Relaxed point defects in ZnGa3ON3 (P1)

Each is one defect in a periodic cell, named by the atoms that it adds and removes. Nearby atoms may have rearranged, and its site needn't be the most stable one. Unless it was free, the lattice is the bulk crystal's, which may come from another functional.

One Zn vacancy (Ga36N36O12Zn11), relaxed in r2SCAN:
95
Lattice="9.5924 -5.5389 0.0004 -0.0018 -11.0775 -0.0001 -15.9774 5.5515 -10.3938" pbc="T T T"
Ga -6.49 -5.549 -10.39
Ga -14.445 -2.835 -10.354
Ga -14.43 2.754 -10.36
Ga -12.879 -5.551 -10.332
Zn -9.576 -5.528 -10.323
Ga -11.221 -2.784 -10.342
Ga -8.059 -2.831 -10.349
Ga -9.68 0.001 -10.343
Ga -11.254 2.712 -10.349
N -8.042 -8.56 -8.492
N -6.223 -5.433 -8.498
N -4.84 -8.326 -8.404
N -12.816 -5.536 -8.414
O -9.773 -5.486 -8.365
N -4.869 -2.865 -8.421
N -11.247 -2.819 -8.411
N -8.054 -2.779 -8.402
N -9.584 0.042 -8.421
N -11.251 2.76 -8.403
O -3.29 -5.529 -8.311
O -6.495 0.005 -8.314
Zn -11.178 -0.966 -7.815
Zn -4.799 -0.984 -7.817
Ga -3.218 -9.262 -7.75
Ga -6.419 -9.222 -7.706
Ga -11.254 -6.46 -7.739
Ga -4.849 -6.516 -7.701
Ga -9.67 -3.71 -7.741
Ga -6.474 -3.684 -7.713
Ga -3.271 -3.664 -7.729
Ga -8.092 -0.944 -7.725
Ga -9.674 1.849 -7.714
N -1.643 -11.979 -5.811
N -6.475 -9.267 -5.806
N -3.219 -9.269 -5.816
N -0.079 -9.275 -5.816
N -4.846 -6.443 -5.798
N -6.424 -3.735 -5.802
N -3.282 -3.731 -5.814
N -0.02 -3.719 -5.801
N -8.042 -0.899 -5.806
O -1.649 -6.481 -5.713
O -4.853 -0.954 -5.715
O -8.032 -6.495 -5.62
Ga -0.061 -11.088 -5.159
Ga -1.646 -8.403 -5.16
Zn -4.839 -8.33 -5.187
Zn 1.54 -8.33 -5.198
Zn -1.653 -2.778 -5.198
Ga 1.549 -2.815 -5.162
Ga -6.429 -5.544 -5.139
Ga -3.3 -5.523 -5.127
Ga 0.003 -5.513 -5.132
Ga -4.856 -2.863 -5.147
Ga -6.494 0.015 -5.127
Ga -3.185 0.014 -5.141
N -0.001 -11.083 -3.216
N 3.108 -11.08 -3.21
N -1.653 -8.329 -3.217
N -3.197 -5.541 -3.213
N -0.097 -5.543 -3.217
N 3.203 -5.543 -3.21
N -4.848 -2.792 -3.211
N 1.549 -2.799 -3.209
N -3.296 -0.006 -3.224
O 4.744 -13.933 -3.098
O 1.554 -8.395 -3.1
O -1.65 -2.854 -3.102
Ga 1.554 -12.019 -2.562
Zn 4.748 -11.967 -2.582
Ga -3.227 -9.291 -2.567
Ga -0.077 -9.294 -2.551
Ga -1.649 -6.479 -2.566
Ga 4.754 -6.483 -2.551
Zn 1.554 -6.438 -2.606
Ga -0.024 -3.743 -2.567
Zn -1.643 -0.891 -2.603
Ga 3.177 -9.294 -2.55
Ga -3.277 -3.748 -2.529
Ga 3.114 -3.748 -2.533
N 6.336 -14.79 -0.626
N 1.587 -12.066 -0.615
N 7.976 -12.056 -0.619
N 3.146 -9.258 -0.609
N -0.056 -9.208 -0.632
N 6.338 -9.212 -0.62
N 4.791 -6.523 -0.612
N -0.06 -3.715 -0.626
N 3.137 -3.676 -0.615
O 4.686 -12.073 -0.522
O 1.495 -6.536 -0.533
O 7.886 -6.526 -0.517
Ga 7.947 -13.86 -0.009
Zn 3.199 -5.547 0.001
Zn 0.002 -0.004 -0.008
